Relaxed structures: PtIn5

Films of PtIn5 with (100) faces were cut to different thicknesses. Each has the bulk's composition, and bare surfaces. The in-plane lattice was held at the bulk's, and all atoms relaxed.

The (100) surface of PtIn5 (I4/mcm), 3.5 Å film, relaxed in r2SCAN:
12
Lattice="7.1067 0 0 0 10.989 0 0 0 15.1087" pbc="T T F"
In 5.9 1.598 6.557
In 1.207 3.896 6.557
In 1.207 7.092 6.557
In 5.9 9.391 6.557
In 3.553 0 7.554
Pt 3.553 2.747 7.554
In 3.553 5.494 7.554
Pt 3.553 8.242 7.554
In 1.207 1.598 8.552
In 5.9 3.896 8.552
In 5.9 7.092 8.552
In 1.207 9.391 8.552

The (100) surface of PtIn5 (I4/mcm), 3.5 Å film, relaxed in PBEsol:
12
Lattice="7.0169 0 0 0 11.0273 0 0 0 15.1087" pbc="T T F"
In 5.836 1.59 6.575
In 1.181 3.923 6.575
In 1.181 7.104 6.575
In 5.836 9.437 6.575
In 3.508 0 7.554
Pt 3.508 2.757 7.554
In 3.508 5.514 7.554
Pt 3.508 8.27 7.554
In 1.181 1.59 8.534
In 5.836 3.923 8.534
In 5.836 7.104 8.534
In 1.181 9.437 8.534

The (100) surface of PtIn5 (I4/mcm), 7.0 Å film, relaxed in r2SCAN:
24
Lattice="7.1067 0 0 0 10.989 0 0 0 18.6168" pbc="T T F"
In 5.984 1.72 6.564
In 1.123 3.774 6.564
In 1.123 7.215 6.564
In 5.984 9.269 6.564
In 3.459 0 7.024
In 3.648 5.494 7.024
Pt 3.553 2.747 7.737
Pt 3.553 8.242 7.737
In 1.189 1.45 8.724
In 5.918 4.044 8.724
In 5.918 6.945 8.724
In 1.189 9.539 8.724
In 4.743 1.45 9.893
In 2.364 4.044 9.893
In 2.364 6.945 9.893
In 4.743 9.539 9.893
Pt 0 2.747 10.88
Pt 0 8.242 10.88
In 7.012 0 11.592
In 0.095 5.494 11.592
In 2.431 1.72 12.053
In 4.676 3.774 12.053
In 4.676 7.215 12.053
In 2.431 9.269 12.053

The (100) surface of PtIn5 (I4/mcm), 7.0 Å film, relaxed in PBEsol:
24
Lattice="7.0169 0 0 0 11.0273 0 0 0 18.6168" pbc="T T F"
In 5.927 1.698 6.625
In 1.09 3.816 6.625
In 1.09 7.212 6.625
In 5.927 9.329 6.625
In 3.405 0 7.03
In 3.612 5.514 7.03
Pt 3.508 2.757 7.747
Pt 3.508 8.27 7.747
In 1.189 1.441 8.751
In 5.828 4.072 8.751
In 5.828 6.955 8.751
In 1.189 9.586 8.751
In 4.697 1.441 9.866
In 2.32 4.072 9.866
In 2.32 6.955 9.866
In 4.697 9.586 9.866
Pt 0 2.757 10.87
Pt 0 8.27 10.87
In 6.914 0 11.587
In 0.103 5.514 11.587
In 2.418 1.698 11.992
In 4.598 3.816 11.992
In 4.598 7.212 11.992
In 2.418 9.329 11.992

The (100) surface of PtIn5 (I4/mcm), 10.5 Å film, relaxed in r2SCAN:
36
Lattice="7.1067 0 0 0 10.989 0 0 0 22.1249" pbc="T T F"
In 5.884 1.744 6.398
In 1.223 3.751 6.398
In 1.223 7.238 6.398
In 5.884 9.245 6.398
In 3.476 0 7.284
In 3.631 5.494 7.284
Pt 3.553 2.747 7.741
Pt 3.553 8.242 7.741
In 1.069 1.536 8.575
In 6.037 3.959 8.575
In 6.037 7.03 8.575
In 1.069 9.453 8.575
In 4.634 1.527 10.018
In 2.473 3.967 10.018
In 2.473 7.022 10.018
In 4.634 9.462 10.018
In 0 0 11.062
Pt 0 2.747 11.062
In 0 5.494 11.062
Pt 0 8.242 11.062
In 2.473 1.527 12.107
In 4.634 3.967 12.107
In 4.634 7.022 12.107
In 2.473 9.462 12.107
In 6.037 1.536 13.55
In 1.069 3.959 13.55
In 1.069 7.03 13.55
In 6.037 9.453 13.55
Pt 3.553 2.747 14.384
Pt 3.553 8.242 14.384
In 3.631 0 14.841
In 3.476 5.494 14.841
In 1.223 1.744 15.727
In 5.884 3.751 15.727
In 5.884 7.238 15.727
In 1.223 9.245 15.727

The (100) surface of PtIn5 (I4/mcm), 10.5 Å film, relaxed in PBEsol:
36
Lattice="7.0169 0 0 0 11.0273 0 0 0 22.1249" pbc="T T F"
In 5.828 1.715 6.492
In 1.189 3.799 6.492
In 1.189 7.229 6.492
In 5.828 9.312 6.492
In 3.421 0 7.304
In 3.596 5.514 7.304
Pt 3.508 2.757 7.763
Pt 3.508 8.27 7.763
In 1.073 1.536 8.625
In 5.944 3.978 8.625
In 5.944 7.05 8.625
In 1.073 9.491 8.625
In 4.572 1.52 10.021
In 2.445 3.994 10.021
In 2.445 7.034 10.021
In 4.572 9.507 10.021
In 0 0 11.062
Pt 0 2.757 11.062
In 0 5.514 11.062
Pt 0 8.27 11.062
In 2.445 1.52 12.104
In 4.572 3.994 12.104
In 4.572 7.034 12.104
In 2.445 9.507 12.104
In 5.944 1.536 13.5
In 1.073 3.978 13.5
In 1.073 7.05 13.5
In 5.944 9.491 13.5
Pt 3.508 2.757 14.362
Pt 3.508 8.27 14.362
In 3.596 0 14.821
In 3.421 5.514 14.821
In 1.189 1.715 15.633
In 5.828 3.799 15.633
In 5.828 7.229 15.633
In 1.189 9.312 15.633
